Relaxed structures from a DFT study of the reaction O-Hf(MeCp)2(OMe)* + H2S → O-Hf(MeCp)2(SH)* + MeOH (co-reactant's ligand exchange; following O-H* + Hf(MeCp)2Me(OMe) → O-Hf(MeCp)2(OMe)* + CH4; the grafted Hf is bonded to one O of the surface) on α-cristobalite SiO2(101) with 4.9 single silanols per nm²

They can include metastable forms and reference structures, such as a clean host or a free molecule. Learned potentials proposed many of the starting structures, and made any amorphous part.

A slab (C13H34HfO65SSi32), relaxed in r2SCAN+rVV10 with the first 40 atoms held:
146
Lattice="12.8567 0 0 -2.0524 12.6918 0 0 0 27.5" pbc="T T F"
H 7.08 2.814 6
H 3.353 5.987 6
H -0.375 9.16 6
H 8.755 12.333 6
H 1.73 0.184 6.474
H 10.859 3.357 6.474
H 7.132 6.53 6.474
H 3.405 9.703 6.474
O 5.86 1.102 7.332
O 2.133 4.275 7.332
O 11.262 7.448 7.332
O 7.535 10.621 7.332
Si 6.589 2.542 7.355
Si 2.862 5.715 7.355
Si -0.866 8.888 7.355
Si 8.264 12.061 7.355
Si 2.254 0.295 7.843
O 9.267 0.518 7.773
Si 11.383 3.467 7.843
O 5.539 3.691 7.773
Si 7.656 6.64 7.843
O 1.812 6.864 7.773
Si 3.929 9.813 7.843
O 10.941 10.037 7.773
O 0 2.816 7.898
O 9.129 5.989 7.898
O 5.402 9.162 7.898
O 1.675 12.335 7.898
Si 5.232 0.017 8.345
O 2.383 1.84 8.29
Si 1.505 3.19 8.345
O 11.512 5.013 8.29
Si 10.634 6.363 8.345
O 7.785 8.186 8.29
Si 6.907 9.536 8.345
O 4.058 11.358 8.29
O 7.806 2.577 8.414
O 4.078 5.75 8.414
O 0.351 8.923 8.414
O 9.481 12.096 8.414
Si 9.104 1.722 8.838
Si 5.38 4.89 8.847
Si 10.776 11.238 8.848
O 10.409 2.673 8.864
O 6.678 5.851 8.863
Si 1.651 8.066 8.861
O 2.953 9.021 8.863
O -0.773 12.188 8.867
O 5.262 0.626 9.834
O 1.555 3.805 9.837
O 10.683 7.011 9.82
O 6.886 10.185 9.83
O 8.881 1.141 10.321
O 5.218 4.268 10.327
O 10.538 10.662 10.338
O 1.478 7.517 10.374
O 9.257 5.317 11.21
Si 4.64 0.414 11.304
O 0.142 2.147 11.293
Si 0.934 3.557 11.303
Si 10.032 6.735 11.263
O 5.479 8.537 11.288
Si 6.264 9.952 11.303
O 1.819 11.683 11.367
O 3.623 1.629 11.607
O -0.089 4.764 11.629
O 9 7.925 11.615
O 5.268 11.144 11.736
Si 9.452 1.34 11.816
Si 5.731 4.502 11.844
O 10.908 0.667 11.946
Si 1.961 7.703 11.914
Si 11.078 10.833 11.851
O -0.309 10.191 11.98
O 7.205 3.888 12.097
O 3.432 7.08 12.143
O 9.613 2.902 12.207
O 5.842 6.079 12.151
Si 8.754 4.263 12.339
O 2.058 9.257 12.347
O -1.649 12.382 12.29
O 5.818 0.482 12.408
Si 12.42 1.071 12.354
O 2.092 3.577 12.433
O 11.189 6.743 12.393
Si 4.988 7.431 12.371
O 7.477 9.944 12.377
Si 1.188 10.62 12.416
Si 8.771 9.061 12.741
O 8.43 0.609 12.817
Si 3.433 2.734 12.781
O 4.701 3.746 12.828
Si -0.342 5.89 12.764
O 10.061 10.04 12.842
Si 5.084 12.324 12.84
O 0.917 6.898 12.858
O 12.518 1.754 13.824
O 8.968 4.932 13.811
O 5.24 7.974 13.881
O 1.089 11.239 13.907
H 6.17 8.033 14.14
O 3.22 2.037 14.219
H 9.869 4.881 14.16
O -0.696 5.169 14.183
O 8.423 8.364 14.176
H -0.298 4.306 14.343
H 8.804 7.495 14.343
O 4.87 11.791 14.329
H 6.904 2.356 14.438
H 1.803 11.689 14.398
H -0.174 1.132 14.555
H 3.87 1.397 14.563
H 3.009 9.205 14.926
H 10.223 11.088 14.991
H -0.765 11.616 14.996
H 9.143 1.032 15.119
C 7.174 2.032 15.434
H 5.611 9.509 15.691
O 4.568 0.065 15.785
C 8.367 1.348 15.798
S -1.842 11.832 15.784
H 4.525 2.989 15.868
C 2.716 9.28 15.973
H 1.74 9.761 16.026
H 2.688 0.776 16.249
Hf 4.477 12.389 16.182
H 2.603 8.259 16.35
C 5.14 9.986 16.534
C 6.417 2.26 16.607
C 3.468 0.141 16.677
C 5.183 3.086 16.729
H 5.464 4.14 16.804
C 3.748 10.009 16.767
H 0.996 11.838 16.861
C 8.33 1.118 17.185
C 5.786 10.757 17.526
H 3.761 0.571 17.64
H 4.619 2.836 17.629
H 6.851 10.911 17.613
C 7.109 1.652 17.681
H 9.09 0.624 17.77
C 3.538 10.805 17.927
H 2.58 11.011 18.38
C 4.789 11.256 18.401
H 6.789 1.664 18.713
H 4.955 11.872 19.271

A slab (C13H34HfO65SSi32), relaxed in r2SCAN+rVV10 with the first 40 atoms held:
146
Lattice="12.8567 0 0 -2.0524 12.6918 0 0 0 27.5" pbc="T T F"
H 7.08 2.814 6
H 3.353 5.987 6
H -0.375 9.16 6
H 8.755 12.333 6
H 1.73 0.184 6.474
H 10.859 3.357 6.474
H 7.132 6.53 6.474
H 3.405 9.703 6.474
O 5.86 1.102 7.332
O 2.133 4.275 7.332
O 11.262 7.448 7.332
O 7.535 10.621 7.332
Si 6.589 2.542 7.355
Si 2.862 5.715 7.355
Si -0.866 8.888 7.355
Si 8.264 12.061 7.355
Si 2.254 0.295 7.843
O 9.267 0.518 7.773
Si 11.383 3.467 7.843
O 5.539 3.691 7.773
Si 7.656 6.64 7.843
O 1.812 6.864 7.773
Si 3.929 9.813 7.843
O 10.941 10.037 7.773
O 0 2.816 7.898
O 9.129 5.989 7.898
O 5.402 9.162 7.898
O 1.675 12.335 7.898
Si 5.232 0.017 8.345
O 2.383 1.84 8.29
Si 1.505 3.19 8.345
O 11.512 5.013 8.29
Si 10.634 6.363 8.345
O 7.785 8.186 8.29
Si 6.907 9.536 8.345
O 4.058 11.358 8.29
O 7.806 2.577 8.414
O 4.078 5.75 8.414
O 0.351 8.923 8.414
O 9.481 12.096 8.414
Si 9.108 1.722 8.842
Si 10.778 11.237 8.845
O 10.409 2.679 8.863
Si 5.378 4.887 8.85
O 6.678 5.848 8.863
Si 1.652 8.067 8.859
O 2.954 9.022 8.862
O -0.776 12.192 8.867
O 5.234 0.63 9.838
O 1.518 3.847 9.813
O 10.679 7.016 9.819
O 6.896 10.184 9.827
O 8.938 1.143 10.335
O 5.208 4.257 10.33
O 10.556 10.638 10.328
O 1.481 7.524 10.374
O 9.234 5.355 11.225
Si 4.631 0.447 11.324
O 0.14 2.209 11.33
Si 0.902 3.636 11.28
Si 10.012 6.772 11.259
O 5.468 8.564 11.296
Si 6.258 9.976 11.298
O 1.788 11.729 11.408
O 3.618 1.674 11.629
O -0.132 4.83 11.615
O 8.987 7.973 11.592
O 5.273 11.187 11.689
Si 9.466 1.369 11.845
Si 5.726 4.507 11.844
Si 11.093 10.834 11.838
Si 1.968 7.73 11.91
O -0.302 10.192 12.019
O 10.93 0.725 12.065
O 7.199 3.895 12.099
O 5.84 6.089 12.111
O 3.431 7.093 12.147
O 9.614 2.939 12.208
O -1.621 12.399 12.212
Si 8.741 4.29 12.348
O 2.079 9.286 12.329
O 5.827 0.505 12.406
Si 12.472 1.091 12.369
O 2.102 3.707 12.354
O 11.162 6.802 12.398
Si 4.991 7.438 12.363
O 7.464 9.978 12.382
Si 1.196 10.639 12.45
Si 8.763 9.098 12.732
O 8.428 0.636 12.823
Si 3.398 2.818 12.758
Si -0.364 5.956 12.757
O 10.052 10.079 12.834
Si 5.088 12.336 12.831
O 4.703 3.767 12.857
O 0.908 6.944 12.854
O 8.946 4.954 13.823
O -0.104 1.693 13.863
O 5.263 7.94 13.88
O 1.113 11.223 13.955
H 6.194 7.963 14.14
O 3.094 2.167 14.212
H 9.842 4.896 14.183
O -0.721 5.247 14.182
O 8.429 8.391 14.166
H 2.172 1.901 14.315
H 8.845 7.542 14.347
O 4.908 11.735 14.294
H -0.208 4.475 14.438
H 6.931 2.219 14.493
H 1.837 11.641 14.47
H -0.134 1.016 14.568
H 3.165 9.245 14.833
H 10.251 11.038 14.954
H -0.721 11.508 15.048
H 9.22 0.988 15.189
C 7.205 1.898 15.488
H 5.881 9.463 15.569
S -1.831 11.763 15.781
C 8.422 1.263 15.862
C 2.974 9.12 15.898
O 2.629 12.442 15.941
H 4.431 2.491 15.96
H 2.971 8.046 16.098
H 1.979 9.508 16.12
Hf 4.59 12.222 16.203
H 2.826 0.552 16.293
C 5.404 9.865 16.445
C 6.42 2.077 16.649
H 5.301 3.879 16.599
C 5.126 2.808 16.735
C 4.017 9.807 16.716
C 1.51 12.591 16.772
H 1.037 11.62 16.971
C 8.375 1.018 17.246
C 6.039 10.619 17.457
H 7.096 10.824 17.521
H 3.826 0.349 17.736
C 7.124 1.489 17.727
H 4.657 2.672 17.71
H 9.146 0.549 17.837
C 3.804 10.534 17.918
H 2.845 10.688 18.392
C 5.043 11.03 18.377
H 6.786 1.468 18.754
H 5.203 11.618 19.268

A slab (C13H34HfO65SSi32), relaxed in r2SCAN+rVV10 with the first 40 atoms held:
146
Lattice="12.8567 0 0 -2.0524 12.6918 0 0 0 27.5" pbc="T T F"
H 7.08 2.814 6
H 3.353 5.987 6
H -0.375 9.16 6
H 8.755 12.333 6
H 1.73 0.184 6.474
H 10.859 3.357 6.474
H 7.132 6.53 6.474
H 3.405 9.703 6.474
O 5.86 1.102 7.332
O 2.133 4.275 7.332
O 11.262 7.448 7.332
O 7.535 10.621 7.332
Si 6.589 2.542 7.355
Si 2.862 5.715 7.355
Si -0.866 8.888 7.355
Si 8.264 12.061 7.355
Si 2.254 0.295 7.843
O 9.267 0.518 7.773
Si 11.383 3.467 7.843
O 5.539 3.691 7.773
Si 7.656 6.64 7.843
O 1.812 6.864 7.773
Si 3.929 9.813 7.843
O 10.941 10.037 7.773
O 0 2.816 7.898
O 9.129 5.989 7.898
O 5.402 9.162 7.898
O 1.675 12.335 7.898
Si 5.232 0.017 8.345
O 2.383 1.84 8.29
Si 1.505 3.19 8.345
O 11.512 5.013 8.29
Si 10.634 6.363 8.345
O 7.785 8.186 8.29
Si 6.907 9.536 8.345
O 4.058 11.358 8.29
O 7.806 2.577 8.414
O 4.078 5.75 8.414
O 0.351 8.923 8.414
O 9.481 12.096 8.414
Si 9.104 1.722 8.837
Si 5.38 4.89 8.847
Si 10.775 11.238 8.848
O 10.409 2.673 8.864
O 6.678 5.851 8.863
Si 1.652 8.066 8.861
O 2.953 9.021 8.863
O -0.773 12.188 8.867
O 5.261 0.624 9.836
O 1.557 3.805 9.837
O 10.681 7.011 9.821
O 6.889 10.187 9.828
O 8.877 1.14 10.319
O 5.22 4.265 10.326
O 10.534 10.665 10.339
O 1.482 7.516 10.375
O 9.256 5.32 11.215
Si 4.643 0.414 11.307
O 0.15 2.143 11.294
Si 0.938 3.556 11.303
Si 10.031 6.74 11.266
O 5.484 8.539 11.287
Si 6.269 9.954 11.302
O 1.821 11.684 11.376
O 3.627 1.63 11.611
O -0.089 4.76 11.629
O 9.003 7.93 11.622
O 5.271 11.147 11.729
Si 9.453 1.339 11.811
Si 5.735 4.503 11.841
O 10.91 0.664 11.933
Si 1.964 7.702 11.915
Si 11.075 10.828 11.852
O -0.309 10.188 11.968
O 7.208 3.886 12.097
O 5.846 6.08 12.144
O 3.438 7.084 12.147
O 9.617 2.901 12.2
Si 12.419 1.067 12.348
Si 8.756 4.261 12.34
O -1.65 12.378 12.296
O 5.822 0.484 12.409
O 2.095 3.578 12.434
O 11.193 6.743 12.392
Si 4.995 7.433 12.369
O 2.056 9.256 12.35
O 7.481 9.952 12.376
Si 1.183 10.617 12.417
O 8.434 0.61 12.817
Si 3.436 2.737 12.781
O 4.703 3.75 12.828
Si -0.34 5.888 12.762
Si 8.773 9.067 12.75
O 10.068 10.035 12.846
Si 5.089 12.323 12.836
O 0.922 6.893 12.857
O 12.509 1.755 13.819
O 8.97 4.919 13.817
O 5.257 7.972 13.879
O 1.07 11.229 13.911
H 6.19 8.035 14.127
O 3.228 2.043 14.224
H 9.875 4.88 14.157
O -0.692 5.166 14.182
O 8.4 8.362 14.175
H -0.302 4.297 14.331
O 4.876 11.784 14.323
H 6.92 2.342 14.448
H 8.801 7.504 14.355
H 1.788 11.679 14.394
H 12.596 1.119 14.549
H 3.879 1.4 14.558
H 3.018 9.218 14.894
H -0.938 11.541 15.008
H 9.153 1.008 15.125
C 7.188 2.014 15.443
H 5.626 9.496 15.675
S 10.751 11.693 15.671
O 4.576 0.049 15.784
C 8.378 1.326 15.806
H 4.555 2.993 15.858
C 2.733 9.262 15.944
H 1.75 9.728 16.015
H 2.679 0.725 16.21
Hf 4.486 12.37 16.177
H 2.638 8.231 16.295
C 5.152 9.967 16.518
C 6.428 2.237 16.615
C 3.461 0.103 16.653
C 5.193 3.061 16.737
C 3.759 9.987 16.748
H -1.494 12.231 16.738
H 1.003 11.791 16.825
H 5.473 4.112 16.852
C 8.338 1.092 17.192
C 5.794 10.733 17.517
H 3.728 0.535 17.624
H 4.609 2.782 17.615
H 6.858 10.887 17.604
C 7.118 1.625 17.687
H 9.095 0.591 17.775
C 3.546 10.776 17.912
H 2.586 10.979 18.364
C 4.794 11.226 18.392
H 6.796 1.632 18.719
H 4.957 11.838 19.265

A slab (C13H34HfO65SSi32), relaxed in r2SCAN+rVV10 with the first 40 atoms held:
146
Lattice="12.8567 0 0 -2.0524 12.6918 0 0 0 27.5" pbc="T T F"
H 7.08 2.814 6
H 3.353 5.987 6
H -0.375 9.16 6
H 8.755 12.333 6
H 1.73 0.184 6.474
H 10.859 3.357 6.474
H 7.132 6.53 6.474
H 3.405 9.703 6.474
O 5.86 1.102 7.332
O 2.133 4.275 7.332
O 11.262 7.448 7.332
O 7.535 10.621 7.332
Si 6.589 2.542 7.355
Si 2.862 5.715 7.355
Si -0.866 8.888 7.355
Si 8.264 12.061 7.355
Si 2.254 0.294 7.843
O 9.266 0.518 7.774
Si 11.383 3.467 7.843
O 5.539 3.691 7.774
Si 7.656 6.64 7.843
O 1.812 6.864 7.774
Si 3.929 9.813 7.843
O 10.942 10.037 7.774
O 0 2.816 7.898
O 9.129 5.989 7.898
O 5.402 9.162 7.898
O 1.675 12.335 7.898
Si 5.232 0.017 8.345
O 2.383 1.84 8.29
Si 1.505 3.19 8.345
O 11.512 5.013 8.29
Si 10.634 6.363 8.345
O 7.785 8.186 8.29
Si 6.907 9.536 8.345
O 4.058 11.358 8.29
O 7.806 2.577 8.414
O 4.078 5.75 8.414
O 0.351 8.923 8.414
O 9.48 12.096 8.414
Si 9.102 1.722 8.837
Si 5.38 4.89 8.847
O 10.41 2.67 8.867
O 6.679 5.851 8.863
Si 1.652 8.064 8.859
O 2.953 9.021 8.864
Si 10.775 11.238 8.851
O -0.774 12.187 8.868
O 5.261 0.641 9.828
O 1.564 3.805 9.838
O 10.693 7.009 9.82
O 6.883 10.188 9.831
O 8.868 1.139 10.32
O 5.223 4.273 10.33
O 10.527 10.674 10.345
O 1.485 7.489 10.362
O 9.306 5.277 11.201
Si 4.671 0.408 11.307
O 0.233 2.099 11.31
Si 0.973 3.537 11.312
Si 10.057 6.708 11.263
O 5.527 8.513 11.296
Si 6.292 9.937 11.315
O 1.88 11.664 11.364
O 9.007 7.879 11.625
O 3.641 1.601 11.651
O -0.081 4.716 11.65
Si 9.478 1.314 11.8
Si 5.759 4.491 11.841
O 5.285 11.104 11.789
O 10.941 0.646 11.879
Si 1.986 7.672 11.897
O -0.275 10.18 11.902
Si 11.104 10.809 11.85
O 7.234 3.871 12.071
O 3.463 7.056 12.116
O 9.631 2.867 12.223
O 5.876 6.063 12.171
Si 12.439 1.046 12.347
Si 8.781 4.236 12.332
O 2.082 9.227 12.314
O -1.649 12.345 12.341
O 5.878 0.499 12.379
O 2.138 3.587 12.432
O 11.22 6.724 12.387
Si 5.014 7.413 12.374
O 7.528 9.941 12.369
Si 1.215 10.593 12.386
Si 8.802 9.027 12.742
O 8.501 0.547 12.826
Si 3.463 2.729 12.804
O 4.743 3.728 12.833
Si -0.317 5.864 12.766
O 0.951 6.861 12.847
O 10.113 9.978 12.84
Si 5.107 12.318 12.858
O 12.463 1.773 13.802
O 8.987 4.911 13.803
O 5.237 7.966 13.885
O 1.09 11.175 13.877
H 9.892 4.881 14.146
O -0.676 5.163 14.195
H 6.16 8.028 14.166
O 8.435 8.342 14.177
O 3.244 2.076 14.259
H 8.791 7.462 14.341
H -0.286 4.295 14.352
H 1.781 11.648 14.376
O 4.866 11.853 14.365
H 7.947 12.007 14.407
H 12.091 1.232 14.518
H 3.834 1.381 14.604
H 6.304 2.527 14.618
H 3.148 9.255 14.806
H 9.641 11.172 14.859
H 8.73 1.454 14.968
S 8.8 12.041 15.448
C 6.712 2.173 15.556
C 8.002 1.617 15.746
H 5.74 9.659 15.755
O 2.378 12.675 15.759
C 2.843 9.213 15.851
H 1.817 9.572 15.926
H 2.423 0.397 15.964
H 2.853 8.16 16.143
Hf 4.342 12.427 16.202
H 4.02 2.733 16.343
C 1.174 12.585 16.507
C 5.175 10.083 16.57
C 3.772 9.997 16.716
H 0.886 11.539 16.651
C 6.064 2.232 16.816
C 8.142 1.283 17.107
C 4.759 2.882 17.128
H 4.908 3.961 17.227
H 3.336 0.367 17.486
H 9.012 0.845 17.569
C 5.698 10.888 17.607
C 6.936 1.65 17.763
H 6.741 11.124 17.753
C 3.433 10.756 17.87
H 4.352 2.522 18.074
H 2.436 10.884 18.263
C 4.614 11.295 18.424
H 6.733 1.563 18.82
H 4.679 11.902 19.313

A slab (C13H32HfO65Si32), relaxed in r2SCAN+rVV10 with the first 40 atoms held:
143
Lattice="12.8567 0 0 -2.0524 12.6918 0 0 0 27.5" pbc="T T F"
H 7.08 2.814 6
H 3.353 5.987 6
H -0.375 9.16 6
H 8.755 12.333 6
H 1.73 0.184 6.474
H 10.859 3.357 6.474
H 7.132 6.53 6.474
H 3.405 9.703 6.474
O 5.86 1.102 7.332
O 2.133 4.275 7.332
O 11.262 7.448 7.332
O 7.535 10.621 7.332
Si 6.589 2.542 7.355
Si 2.862 5.715 7.355
Si -0.866 8.888 7.355
Si 8.264 12.061 7.355
Si 2.254 0.294 7.843
O 9.266 0.518 7.774
Si 11.383 3.467 7.843
O 5.539 3.691 7.774
Si 7.656 6.64 7.843
O 1.812 6.864 7.774
Si 3.929 9.813 7.843
O 10.942 10.037 7.774
O 0 2.816 7.898
O 9.129 5.989 7.898
O 5.402 9.162 7.898
O 1.675 12.335 7.898
Si 5.232 0.017 8.345
O 2.383 1.84 8.29
Si 1.505 3.19 8.345
O 11.512 5.013 8.29
Si 10.634 6.363 8.345
O 7.785 8.186 8.29
Si 6.907 9.536 8.345
O 4.058 11.358 8.29
O 7.806 2.577 8.414
O 4.078 5.75 8.414
O 0.351 8.923 8.414
O 9.48 12.096 8.414
Si 9.109 1.722 8.845
Si 5.378 4.89 8.848
Si 10.774 11.236 8.849
O 10.408 2.68 8.862
O 6.678 5.849 8.864
Si 1.652 8.066 8.859
O 2.953 9.021 8.863
O -0.774 12.187 8.867
O 5.261 0.639 9.829
O 1.543 3.826 9.828
O 10.676 7.013 9.819
O 6.872 10.184 9.832
O 8.952 1.145 10.342
O 5.204 4.269 10.33
O 10.518 10.657 10.333
O 1.481 7.503 10.366
O 0.124 2.14 11.247
O 9.195 5.358 11.205
Si 4.614 0.415 11.286
Si 0.891 3.566 11.275
Si 9.999 6.763 11.253
O 5.46 8.558 11.313
Si 6.252 9.972 11.31
O 1.799 11.683 11.323
O 3.589 1.631 11.584
O -0.137 4.764 11.615
O 8.985 7.968 11.592
O 5.263 11.175 11.737
Si 11.07 10.828 11.844
Si 9.447 1.387 11.861
Si 5.695 4.508 11.852
Si 1.945 7.704 11.909
O -0.32 10.179 11.942
O 10.905 0.754 12.139
O 7.168 3.9 12.124
O 9.583 2.958 12.216
O 5.806 6.083 12.157
O 3.414 7.088 12.17
O -1.641 12.389 12.238
Si 8.711 4.309 12.346
O 2.046 9.261 12.319
O 5.776 0.493 12.404
Si 12.463 1.086 12.371
O 2.045 3.584 12.412
O 11.153 6.752 12.388
Si 4.97 7.446 12.39
O 7.466 9.976 12.382
Si 1.171 10.623 12.383
Si 3.385 2.738 12.747
Si -0.377 5.899 12.747
Si 8.761 9.088 12.741
O 8.381 0.665 12.821
O 4.657 3.739 12.829
O 0.888 6.898 12.84
O 10.054 10.054 12.843
Si 5.054 12.353 12.841
O -0.146 1.742 13.847
O 8.932 4.992 13.812
O 5.238 7.975 13.901
O 1.074 11.25 13.861
H 6.172 8.053 14.142
H 0.767 1.691 14.16
O 3.084 2.028 14.175
H 9.836 4.947 14.153
O -0.73 5.182 14.17
O 8.396 8.351 14.152
H -0.341 4.315 14.329
H 8.753 7.466 14.286
O 4.827 11.825 14.329
H 1.786 11.692 14.357
H 6.733 2.393 14.466
H 3.714 1.384 14.553
H 3.041 9.262 14.8
H 9.003 1.119 15.141
C 7.009 2.067 15.46
H 5.639 9.58 15.704
O 4.454 0.056 15.758
C 8.218 1.411 15.821
C 2.741 9.239 15.847
H 4.352 2.974 15.881
H 1.73 9.636 15.925
H 2.472 0.534 16.075
H 2.714 8.189 16.149
Hf 4.364 12.405 16.175
C 5.109 10.027 16.528
C 6.242 2.262 16.634
C 1.234 12.685 16.562
C 3.707 9.994 16.698
H 0.911 11.649 16.702
C 4.981 3.044 16.765
H 5.226 4.101 16.906
C 8.182 1.164 17.205
H 3.457 0.444 17.544
H 4.401 2.727 17.632
C 5.679 10.809 17.557
C 6.948 1.662 17.702
H 6.731 11.002 17.692
H 8.955 0.687 17.785
C 3.416 10.763 17.858
H 2.432 10.926 18.27
C 4.625 11.26 18.392
H 6.624 1.651 18.733
H 4.727 11.87 19.275

A slab (C12H30HfO64SSi32), relaxed in r2SCAN+rVV10 with the first 40 atoms held:
140
Lattice="12.8567 0 0 -2.0524 12.6918 0 0 0 27.5" pbc="T T F"
H 7.08 2.814 6
H 3.353 5.987 6
H -0.375 9.16 6
H 8.755 12.333 6
H 1.73 0.184 6.474
H 10.859 3.357 6.474
H 7.132 6.53 6.474
H 3.405 9.703 6.474
O 5.86 1.102 7.332
O 2.133 4.275 7.332
O 11.262 7.448 7.332
O 7.535 10.621 7.332
Si 6.589 2.542 7.355
Si 2.862 5.715 7.355
Si -0.866 8.888 7.355
Si 8.264 12.061 7.355
Si 2.254 0.295 7.843
O 9.267 0.518 7.773
Si 11.383 3.467 7.843
O 5.539 3.691 7.773
Si 7.656 6.64 7.843
O 1.812 6.864 7.773
Si 3.929 9.813 7.843
O 10.941 10.037 7.773
O 0 2.816 7.898
O 9.129 5.989 7.898
O 5.402 9.162 7.898
O 1.675 12.335 7.898
Si 5.232 0.017 8.345
O 2.383 1.84 8.29
Si 1.505 3.19 8.345
O 11.512 5.013 8.29
Si 10.634 6.363 8.345
O 7.785 8.186 8.29
Si 6.907 9.536 8.345
O 4.058 11.358 8.29
O 7.806 2.577 8.414
O 4.078 5.75 8.414
O 0.351 8.923 8.414
O 9.481 12.096 8.414
Si 9.111 1.724 8.841
Si 10.776 11.237 8.849
O 10.408 2.683 8.862
Si 5.377 4.888 8.85
O 6.677 5.847 8.864
Si 1.651 8.064 8.856
O 2.952 9.022 8.864
O -0.774 12.188 8.866
O 5.24 0.643 9.835
O 1.535 3.852 9.81
O 10.674 7.01 9.821
O 6.875 10.178 9.834
O 8.963 1.138 10.333
O 5.2 4.26 10.331
O 10.537 10.657 10.336
O 1.479 7.486 10.357
O 0.181 2.129 11.238
O 9.211 5.344 11.212
Si 4.631 0.405 11.309
Si 0.903 3.578 11.261
Si 10.009 6.752 11.26
O 5.491 8.524 11.31
Si 6.265 9.947 11.314
O 1.825 11.664 11.332
O -0.156 4.745 11.614
O 8.993 7.953 11.609
O 3.595 1.594 11.673
Si 9.483 1.369 11.845
Si 11.091 10.825 11.848
O 5.261 11.131 11.754
Si 5.708 4.48 11.853
Si 1.961 7.67 11.895
O -0.301 10.164 11.956
O 10.948 0.752 12.108
O 7.184 3.867 12.101
O 3.433 7.052 12.136
O 9.601 2.938 12.217
O 5.831 6.053 12.164
O -1.607 12.382 12.246
Si 8.723 4.286 12.341
O 2.069 9.227 12.305
O 5.813 0.464 12.409
Si 12.504 1.086 12.365
O 2.085 3.646 12.357
O 11.166 6.748 12.392
Si 4.985 7.412 12.379
O 7.481 9.966 12.383
Si 1.2 10.589 12.375
Si -0.371 5.883 12.749
Si 8.778 9.084 12.748
O 8.433 0.616 12.796
Si 3.372 2.76 12.779
O 4.683 3.713 12.847
O 0.908 6.867 12.831
O 10.071 10.051 12.842
Si 5.092 12.327 12.844
O -0.127 1.752 13.836
O 8.922 4.959 13.814
O 5.231 7.94 13.895
O 1.147 11.196 13.873
H 0.787 1.742 14.16
O 2.938 2.167 14.221
H 9.82 4.906 14.169
O -0.722 5.175 14.175
H 6.16 7.983 14.158
O 8.416 8.368 14.171
H 1.886 11.695 14.244
H -0.324 4.315 14.347
H 8.804 7.501 14.333
H 7.277 2.253 14.354
O 4.906 11.831 14.351
H 3.484 1.549 14.744
H 3.25 9.463 14.912
H 9.483 0.905 15.121
C 7.544 1.984 15.365
H 5.07 3.221 15.599
H 6.042 9.617 15.558
C 8.709 1.283 15.771
C 3.149 9.285 15.982
H 3.227 8.205 16.129
H 2.151 9.593 16.296
Hf 4.829 12.401 16.257
S 4.438 0.312 16.358
C 5.592 10.029 16.446
H 1.806 11.795 16.428
C 6.786 2.306 16.512
C 5.603 3.212 16.55
H 5.946 4.233 16.738
C 4.213 9.993 16.756
C 8.662 1.158 17.179
H 4.902 2.943 17.34
C 6.266 10.78 17.433
H 7.328 10.967 17.466
C 7.462 1.752 17.632
H 9.409 0.686 17.798
C 4.045 10.723 17.966
C 5.302 11.206 18.386
H 3.106 10.888 18.471
H 7.129 1.819 18.658
H 5.494 11.797 19.268
